Relaxed point defects in InSiAsO6 (C2)

Each is one defect in a periodic cell, named by the atoms that it adds and removes. Nearby atoms may have rearranged, and its site needn't be the most stable one. Unless it was free, the lattice is the bulk crystal's, which may come from another functional.

One O vacancy (As8In8O47Si8), relaxed in HSE06:
71
Lattice="-10.1359 0 -0.208 -11.9268 9.2417 4.8375 11.9268 9.2417 -4.8375" pbc="T T T"
O 10.52 9.832 -4.334
O 7.939 9.356 -3.848
O 4.892 9.215 -3.545
O 2.286 8.581 -2.989
O -2.554 6.932 -2.918
O 2.52 11.563 -2.834
As -2.073 8.476 -2.621
In 0.905 10.253 -2.522
As -1.21 13.084 -2.533
As 2.954 13.107 -2.511
In 5.956 5.66 -2.417
As 3.865 8.483 -2.415
O -0.727 11.543 -2.251
O 4.33 6.93 -2.131
O -0.495 8.582 -2.06
O 4.561 3.988 -1.955
O 4.53 13.302 -1.937
O -3.102 9.23 -1.503
O 1.958 4.585 -1.365
O 1.929 13.832 -1.376
O -6.151 9.36 -1.192
O -1.083 4.68 -1.087
O -1.11 13.966 -1.1
O -8.729 9.843 -0.727
O -3.658 5.203 -0.609
O -3.681 14.498 -0.623
O -8.456 6.949 -0.363
O -8.466 16.174 -0.402
O -3.361 2.326 -0.254
O -3.41 11.574 -0.296
Si -7.181 0.758 -0.184
Si -8.008 5.454 -0.17
In -10.136 8.148 -0.188
Si -8.012 14.686 -0.158
Si -2.906 0.827 -0.061
In -5.056 3.468 -0.131
Si -7.236 10.068 -0.116
Si -2.923 10.085 -0.079
In -5.093 12.741 -0.093
O -6.702 2.26 0.005
Si -2.152 5.434 -0.048
O -6.77 11.581 0.004
Si -2.169 14.706 -0.041
In 0.009 17.384 -0.013
O -1.663 6.921 0.127
O -1.667 16.187 0.142
O -6.514 5.221 0.431
O -6.501 14.468 0.393
O -1.428 9.845 0.491
O -9.091 4.791 0.919
O -9.089 14.008 0.913
O -4.009 9.379 0.976
O -12.119 4.615 1.192
O -12.144 13.866 1.178
O -7.078 9.282 1.307
O -14.719 3.954 1.732
O -14.723 13.198 1.749
O -9.62 8.559 1.838
O -14.56 6.974 1.905
O -9.42 11.567 2.005
As -14.022 8.503 2.202
In -10.977 10.212 2.301
As -13.136 13.066 2.301
As -8.948 13.097 2.328
In -5.941 5.607 2.4
As -7.994 8.245 2.391
O -12.63 11.524 2.542
O -12.438 8.565 2.752
O -15.027 9.243 3.343
O -18.089 9.222 3.627
O -20.642 9.821 4.126
